Relaxed surfaces of NiGaGe4Ca2Y4 (P21/m)

Miller indices refer to the conventional cell with roughly a = 8.6 Å, b = 12.1 Å, c = 5.8 Å, beta = 111.7°. A slab's termination, or an adsorbate's site, needn't be the most stable one. Unless it was free, the lattice is the bulk crystal's, which may come from another functional.

A (001) slab (8 Ca, 4 Ga, 16 Ge, 4 Ni and 16 Y atoms), relaxed in RPBE:
48
Lattice="8.6437 0 0 0 12.3991 0 0 0 23.9372" pbc="T T F"
Ca 2.092 3.1 7.724
Ca 6.545 3.1 7.741
Y 2.273 7.333 7.907
Y 6.355 7.332 7.909
Y 2.273 11.265 7.907
Y 6.355 11.266 7.909
Ge 4.315 1.007 8.399
Ge 8.636 0.953 8.356
Ge 4.315 5.192 8.399
Ge 8.636 5.246 8.356
Ga 8.641 9.299 8.356
Ni 4.311 9.299 8.764
Ni 8.64 3.1 9.85
Ga 4.317 3.1 10.015
Ge 0.001 7.232 10.071
Ge 4.302 7.177 10.146
Ge 0.001 11.366 10.071
Ge 4.302 11.421 10.146
Y 2.054 1.117 10.689
Y 6.578 1.085 10.711
Y 2.054 5.083 10.689
Y 6.578 5.115 10.711
Ca 6.472 9.299 10.829
Ca 2.152 9.299 10.904
Ca 8.636 3.1 13.033
Ca 4.316 3.1 13.108
Y 0.09 7.316 13.248
Y 4.21 7.284 13.226
Y 0.09 11.283 13.248
Y 4.21 11.314 13.226
Ge 6.485 0.978 13.792
Ge 6.485 5.222 13.792
Ge 2.143 1.033 13.866
Ge 2.143 5.167 13.866
Ga 6.47 9.299 13.922
Ni 2.148 9.299 14.087
Ni 6.477 3.1 15.173
Ge 6.472 7.207 15.538
Ge 6.472 11.392 15.538
Ga 2.146 3.1 15.581
Ge 2.151 7.153 15.581
Ge 2.151 11.446 15.581
Y 4.433 1.133 16.028
Y 8.515 1.134 16.03
Y 4.433 5.067 16.028
Y 8.515 5.066 16.03
Ca 0.052 9.299 16.213
Ca 4.243 9.299 16.196

A (001) slab with N added as an adsorbate (8 Ca, 4 Ga, 16 Ge, 1 N, 4 Ni and 16 Y atoms), relaxed in RPBE with the first 24 atoms held:
49
Lattice="8.6437 0 0 0 12.3991 0 0 0 23.9372" pbc="T T F"
Ca 2.092 3.1 6.474
Ca 6.545 3.1 6.491
Y 2.273 7.333 6.657
Y 6.355 7.332 6.659
Y 2.273 11.265 6.657
Y 6.355 11.266 6.659
Ge 4.315 1.007 7.149
Ge 8.636 0.953 7.106
Ge 4.315 5.192 7.149
Ge 8.636 5.246 7.106
Ga 8.641 9.299 7.106
Ni 4.311 9.299 7.514
Ni 8.64 3.1 8.6
Ga 4.317 3.1 8.765
Ge 0.001 7.232 8.821
Ge 0.001 11.366 8.821
Ge 4.302 7.177 8.896
Ge 4.302 11.421 8.896
Y 2.054 1.117 9.439
Y 2.054 5.083 9.439
Y 6.578 1.085 9.461
Y 6.578 5.115 9.461
Ca 6.472 9.299 9.579
Ca 2.152 9.299 9.654
Ca 8.603 3.1 11.785
Y 4.217 7.278 11.948
Y 4.217 11.321 11.948
Ca 4.326 3.1 11.956
Y 0.074 7.331 11.981
Y 0.074 11.268 11.981
Ge 6.498 0.934 12.542
Ge 6.498 5.265 12.542
Ge 2.101 1.008 12.583
Ge 2.101 5.192 12.583
Ga 6.464 9.299 12.661
Ni 2.136 9.299 12.807
Ni 6.448 3.1 13.958
Ge 2.136 7.207 14.269
Ge 6.53 7.23 14.291
Ge 2.136 11.392 14.269
Ge 6.53 11.369 14.291
Ga 2.186 3.1 14.356
N 4.395 3.1 14.439
Y 4.395 0.997 14.839
Y 8.538 1.133 14.751
Y 8.538 5.066 14.751
Y 4.395 5.202 14.839
Ca 4.252 9.299 14.925
Ca 0.048 9.299 14.975

A (001) slab with N added as an adsorbate (8 Ca, 4 Ga, 16 Ge, 1 N, 4 Ni and 16 Y atoms), relaxed in RPBE with the first 24 atoms held:
49
Lattice="8.6437 0 0 0 12.3991 0 0 0 23.9372" pbc="T T F"
Ca 2.092 3.1 6.474
Ca 6.545 3.1 6.491
Y 2.273 7.333 6.657
Y 6.355 7.332 6.659
Y 2.273 11.265 6.657
Y 6.355 11.266 6.659
Ge 4.315 1.007 7.149
Ge 8.636 0.953 7.106
Ge 4.315 5.192 7.149
Ge 8.636 5.246 7.106
Ga 8.641 9.299 7.106
Ni 4.311 9.299 7.514
Ni 8.64 3.1 8.6
Ga 4.317 3.1 8.765
Ge 0.001 7.232 8.821
Ge 0.001 11.366 8.821
Ge 4.302 7.177 8.896
Ge 4.302 11.421 8.896
Y 2.054 1.117 9.439
Y 2.054 5.083 9.439
Y 6.578 1.085 9.461
Y 6.578 5.115 9.461
Ca 6.472 9.299 9.579
Ca 2.152 9.299 9.654
Ca 0.008 3.1 11.741
Ca 4.341 3.1 11.874
Y 0.076 7.332 11.994
Y 4.204 7.262 11.997
Y 0.076 11.267 11.994
Y 4.204 11.337 11.997
Ge 6.519 0.983 12.549
Ge 6.519 5.217 12.549
Ge 2.147 1.035 12.605
Ge 2.147 5.164 12.605
Ga 6.438 9.299 12.692
Ni 2.152 9.299 12.834
Ni 6.52 3.1 13.979
Ga 2.019 3.1 14.284
Ge 2.093 7.182 14.302
Ge 6.442 7.195 14.303
Ge 2.093 11.417 14.302
Ge 6.442 11.404 14.303
Y 8.536 1.1 14.741
Y 8.536 5.099 14.741
Y 4.396 1.203 14.893
Y 4.396 4.997 14.893
Ca 0.006 9.299 14.981
Ca 4.212 9.299 14.963
N 5.267 3.1 15.363
